Relaxed crystal structures

Ni8Ir2Ge (C2/m), relaxed in r2SCAN:
{"group": "C2/m", "cell": {"a": 12.872, "b": 3.584, "c": 5.687, "beta": 105.86}, "sites": [["Ni", "4i", 0.0877, 0, 0.4497], ["Ni", "4i", 0.1808, 0, 0.9145], ["Ni", "4i", 0.3672, 0, 0.8221], ["Ni", "4i", 0.4548, 0, 0.2744], ["Ir", "4i", 0.2763, 0, 0.3603], ["Ge", "2a", 0, 0, 0]]}

VFe3Si2 (P-3m1), relaxed in r2SCAN:
{"group": "P-3m1", "cell": {"a": 3.931, "c": 9.645}, "sites": [["V", "2d", "1/3", "2/3", 0.1694], ["Fe", "2c", 0, 0, 0.257], ["Fe", "2d", "1/3", "2/3", 0.4211], ["Fe", "2d", "1/3", "2/3", 0.9143], ["Si", "1a", 0, 0, 0], ["Si", "1b", 0, 0, 0.5], ["Si", "2d", "1/3", "2/3", 0.666]]}

VFe3Si2 (C2/m), relaxed in r2SCAN:
{"group": "C2/m", "cell": {"a": 6.935, "b": 3.855, "c": 4.844, "beta": 92.93}, "sites": [["V", "2a", 0, 0, 0], ["Fe", "2c", 0, 0, 0.5], ["Fe", "4i", 0.3331, 0, 0.1716], ["Si", "4i", 0.332, 0, 0.674]]}

V6IrSi (F4132), relaxed in r2SCAN:
{"group": "F4_132", "cell": {"a": 9.426}, "sites": [["Ir", "8a", 0, 0, 0], ["Si", "8b", 0.5, 0.5, 0.5], ["V", "48g", 0.125, -0.0031, 0.2531]]}
